Relaxed structures: P63mc InN(11-20) on F-43m AlAs(110)

2 cells of InN(11-20) on 3 of AlAs(110), with [0001] along [001]; the film is strained by −1.0% and −2.0% in the plane and +1.6% along its normal. The learned potential PET-MAD placed the film on the substrate, for up to three pairs of terminations. DFT then relaxed up to 6 Å on each side of the interface, with the rest of the substrate held and the rest of the film rigid, and the same atoms of each slab alone.

The interface (27 Al, 27 As, 52 In and 52 N atoms), relaxed in r2SCAN+rVV10:
158
Lattice="0 5.6672 0 -12.0219 0 0 0 0 53.76" pbc="T T F"
As -10.022 4.08 7.045
As -6.015 4.08 7.045
As -2.008 4.08 7.045
Al -8.018 5.238 7.724
Al -4.011 5.238 7.724
Al -0.003 5.238 7.724
Al -10.018 2.849 9.167
Al -6.01 2.849 9.167
Al -2.003 2.849 9.167
As -8.015 1.425 9.28
As -4.008 1.425 9.28
As -0.001 1.425 9.28
As -10.017 4.222 11.243
As -6.01 4.222 11.243
As -2.003 4.222 11.243
Al -12.02 5.653 11.283
Al -8.013 5.653 11.283
Al -4.006 5.653 11.283
As -8.015 1.417 13.266
As -4.007 1.417 13.266
As 0 1.417 13.266
Al -10.018 2.834 13.266
Al -6.011 2.834 13.266
Al -2.004 2.834 13.266
Al -8.015 0 15.269
Al -4.007 0 15.269
Al 0 0 15.269
As -10.018 4.25 15.269
As -6.011 4.25 15.269
As -2.004 4.25 15.269
As -8.015 1.417 17.273
As -4.007 1.417 17.273
As 0 1.417 17.273
Al -10.018 2.834 17.273
Al -6.011 2.834 17.273
Al -2.004 2.834 17.273
As -10.01 4.289 19.228
As -2.01 4.277 19.2
Al -12.017 0.036 19.303
As -6.011 4.212 19.326
Al -4.032 5.643 19.293
Al -7.988 5.657 19.283
Al -1.991 2.643 21.005
Al -10.091 2.743 21.098
As -8.016 1.447 21.291
As -4.048 1.333 21.376
As -0.002 1.292 21.367
Al -5.981 2.833 21.361
As -2.002 4.138 22.859
As -9.948 4.068 23.154
Al -8.333 0.17 23.337
As -5.947 4.498 23.425
Al -3.539 0.185 23.537
Al -0.024 3.155 24
In -0.447 0.48 25.025
N -8.434 0.878 25.074
N -2.847 0.942 25.075
In -8.568 3.034 25.12
In -2.58 3.096 25.214
N -6.494 3.749 25.207
In -6.499 0.252 25.612
N -0.549 3.988 25.563
In -9.534 0.226 26.939
In -3.389 0.243 27.022
N -11.517 0.972 27.03
In -5.472 3.093 27.04
N -9.388 3.74 26.99
N -3.471 3.763 27.035
In -11.466 3.117 27.119
N -5.424 0.957 27.198
In -0.412 0.259 28.822
N -8.521 0.9 28.759
N -2.461 0.929 28.817
In -8.488 3.063 28.817
In -2.452 3.086 28.827
N -6.45 3.747 28.828
In -6.497 0.227 28.918
N -0.436 3.781 28.895
In -9.44 0.246 30.629
In -3.429 0.246 30.629
N -11.475 0.923 30.629
N -5.464 0.923 30.629
In -11.468 3.081 30.629
In -5.457 3.081 30.629
N -9.43 3.756 30.629
N -3.419 3.756 30.629
In -6.435 0.246 32.427
In -0.424 0.246 32.427
N -8.47 0.923 32.427
N -2.459 0.923 32.427
In -8.463 3.081 32.427
In -2.452 3.081 32.427
N -6.425 3.756 32.426
N -0.414 3.756 32.426
In -9.44 0.246 34.224
In -3.429 0.246 34.224
N -11.475 0.923 34.224
N -5.464 0.923 34.224
In -11.468 3.081 34.224
In -5.457 3.081 34.224
N -9.43 3.756 34.224
N -3.419 3.756 34.224
In -6.435 0.246 36.022
In -0.424 0.246 36.022
N -8.47 0.923 36.022
N -2.459 0.923 36.022
In -8.463 3.081 36.022
In -2.452 3.081 36.022
N -6.425 3.756 36.022
N -0.414 3.756 36.022
In -9.44 0.246 37.82
In -3.429 0.246 37.82
N -11.475 0.923 37.82
N -5.464 0.923 37.82
In -11.468 3.081 37.819
In -5.457 3.081 37.819
N -9.43 3.756 37.819
N -3.419 3.756 37.819
In -6.435 0.246 39.617
In -0.424 0.246 39.617
N -8.47 0.923 39.617
N -2.459 0.923 39.617
In -8.463 3.081 39.617
In -2.452 3.081 39.617
N -6.425 3.756 39.617
N -0.414 3.756 39.617
In -9.44 0.246 41.415
In -3.429 0.246 41.415
N -11.475 0.923 41.415
N -5.464 0.923 41.415
In -11.468 3.081 41.415
In -5.457 3.081 41.415
N -9.43 3.756 41.415
N -3.419 3.756 41.415
In -6.445 0.236 43.185
In -0.434 0.236 43.185
N -8.482 0.913 43.22
N -2.47 0.913 43.22
In -8.452 3.07 43.185
In -2.441 3.07 43.185
N -6.415 3.747 43.22
N -0.404 3.747 43.22
In -9.465 0.242 45.041
In -3.454 0.242 45.041
N -11.486 0.923 44.999
N -5.475 0.923 44.999
In -11.443 3.076 45.042
In -5.432 3.076 45.042
N -9.423 3.757 44.999
N -3.412 3.757 44.999
In -6.63 0.102 46.591
In -0.619 0.102 46.591
In -8.268 2.933 46.59
In -2.257 2.933 46.59
N -8.528 0.91 46.843
N -2.517 0.91 46.843
N -6.371 3.744 46.843
N -0.36 3.744 46.843

The strained slab of P63mc InN(11-20) alone (52 In and 52 N atoms), relaxed in r2SCAN+rVV10:
104
Lattice="0 5.6672 0 -12.0219 0 0 0 0 35.84" pbc="T T F"
N -8.515 0.832 7.099
N -2.504 0.832 7.099
N -6.37 3.665 7.099
N -0.359 3.665 7.099
In -6.604 0.036 7.325
In -0.593 0.035 7.326
In -8.281 2.869 7.325
In -2.27 2.869 7.325
In -9.452 0.171 8.903
In -3.441 0.171 8.903
N -11.475 0.853 8.941
N -5.464 0.853 8.941
In -11.444 3.005 8.902
In -5.433 3.005 8.902
N -9.421 3.687 8.941
N -3.41 3.687 8.941
In -6.438 0.167 10.748
In -0.427 0.166 10.748
N -8.476 0.843 10.729
N -2.465 0.843 10.729
In -8.447 3 10.747
In -2.436 3 10.747
N -6.409 3.677 10.729
N -0.398 3.677 10.729
In -9.434 0.175 12.528
In -3.424 0.175 12.528
N -11.469 0.851 12.528
N -5.458 0.851 12.528
In -11.462 3.009 12.527
In -5.452 3.009 12.527
N -9.424 3.684 12.527
N -3.413 3.684 12.527
In -6.429 0.175 14.325
In -0.418 0.175 14.325
N -8.464 0.851 14.325
N -2.453 0.851 14.325
In -8.457 3.009 14.325
In -2.446 3.009 14.325
N -6.419 3.684 14.325
N -0.408 3.684 14.325
In -9.434 0.175 16.123
In -3.424 0.175 16.123
N -11.469 0.851 16.123
N -5.458 0.851 16.123
In -11.462 3.009 16.123
In -5.452 3.009 16.123
N -9.424 3.684 16.123
N -3.413 3.684 16.123
In -6.429 0.175 17.921
In -0.418 0.175 17.921
N -8.464 0.851 17.921
N -2.453 0.851 17.921
In -8.457 3.009 17.92
In -2.446 3.009 17.92
N -6.419 3.684 17.92
N -0.408 3.684 17.92
In -9.434 0.175 19.718
In -3.424 0.175 19.718
N -11.469 0.851 19.718
N -5.458 0.851 19.718
In -11.462 3.009 19.718
In -5.452 3.009 19.718
N -9.424 3.684 19.718
N -3.413 3.684 19.718
In -6.429 0.175 21.516
In -0.418 0.175 21.516
N -8.464 0.851 21.516
N -2.453 0.851 21.516
In -8.457 3.009 21.516
In -2.446 3.009 21.516
N -6.419 3.684 21.516
N -0.408 3.684 21.516
In -9.434 0.175 23.314
In -3.424 0.175 23.314
N -11.469 0.851 23.314
N -5.458 0.851 23.314
In -11.462 3.009 23.313
In -5.452 3.009 23.313
N -9.424 3.684 23.313
N -3.413 3.684 23.313
In -6.439 0.164 25.084
In -0.428 0.164 25.084
N -8.476 0.841 25.119
N -2.465 0.841 25.119
In -8.446 2.998 25.084
In -2.435 2.998 25.084
N -6.409 3.675 25.119
N -0.398 3.675 25.119
In -9.46 0.17 26.94
In -3.449 0.17 26.94
N -11.48 0.851 26.897
N -5.469 0.851 26.897
In -11.438 3.004 26.941
In -5.427 3.004 26.941
N -9.417 3.685 26.898
N -3.406 3.685 26.898
In -6.624 0.03 28.489
In -0.613 0.03 28.489
In -8.263 2.862 28.489
In -2.252 2.862 28.489
N -8.522 0.838 28.742
N -2.511 0.838 28.742
N -6.365 3.672 28.742
N -0.354 3.672 28.742
